Computed properties of Fr2PoCl4Br2 (I4/mmm)

The starting structure is a guess, made by putting other elements into another crystal's structure, with its cell estimated from like compounds, by learned potentials and a fit to DFT's volumes.

Method
The geometry is from HSE06 (VASP, 450 eV cutoff) under symmetry constraints. Single-point runs followed with MS1 (VASP) and the hybrid HSE12 (VASP). Values from r2SCAN (VASP) follow a separate relaxation.

Computing times, on virtual CPUs of a shared Intel Xeon server
Method | k-points | One run
HSE06 (VASP) | 2×2×2 | 4.7 min on 2 CPUs
r2SCAN (VASP) | 5×5×5 | 3.8 min on 2 CPUs
MS1 (VASP) | 5×5×5 | 3.7 min on 2 CPUs
HSE12 (VASP) | 2×2×2 | 2.9 min on 4 CPUs
One run is the wall time to compute the 9-atom cell from scratch, at fixed geometry with those k-points, plus any analysis of its bands, orbitals and charges, which differs between methods. Semilocal runs correct the energies, forces and stresses of HSE06 (VASP) and HSE12 (VASP) for a coarse k-mesh, and a single run's time leaves them out.

The formation energy's elemental references include the Br2 molecule. Spin-orbit coupling splits the 6p bands of Po by 2 eV or more, so the gaps, masses and densities of states of a method without it are rough. MS1 is a meta-GGA “made simple”, with one fitted parameter. MS1 typically makes a semiconductor's gap 0.6 eV too narrow. HSE12 is a refit of the screened hybrid HSE06, with more exact exchange. The HSE06 k-mesh is coarse, which can put its gap about 0.05 eV off.

Structure
Tetragonal, I4/mmm (No. 139), with a = 7.909 Å, c = 10.945 Å
Cl 8h (0.233, 0.233, 0)
Br 4e (0, 0, 0.2520)
Po 2a (0, 0, 0)
Fr 4d (0, 1/2, 1/4)

Po has 2 Br at 2.76 and 4 Cl at 2.60 Å.

Stability
At 0 K, PBEsol in the program VASP finds no imaginary vibration at the zone centre.

Properties
Property | HSE06 | r2SCAN | MS1 | HSE12
Band gap (eV) | 3.87 | 3.22 | 3.25 | 4.13
Formation energy (eV/atom) | −1.369 | −1.532 | n/a | n/a
Volume per atom (Å³) | 38.03 | 36.27 | n/a | n/a
Harmonic-mean electron mass (m_e) | n/a | 0.625 | 0.718 | 0.649
Harmonic-mean hole mass (m_e) | n/a | 1.89 | 1.97 | 1.76

In HSE06 the gap is indirect; the valence edge is mainly Br p and Cl p. The machine-learned potential PET-MAD-S 1.6 has no result, as it shrinks the cell's volume by over 3%, and such a cell with this element isn't given.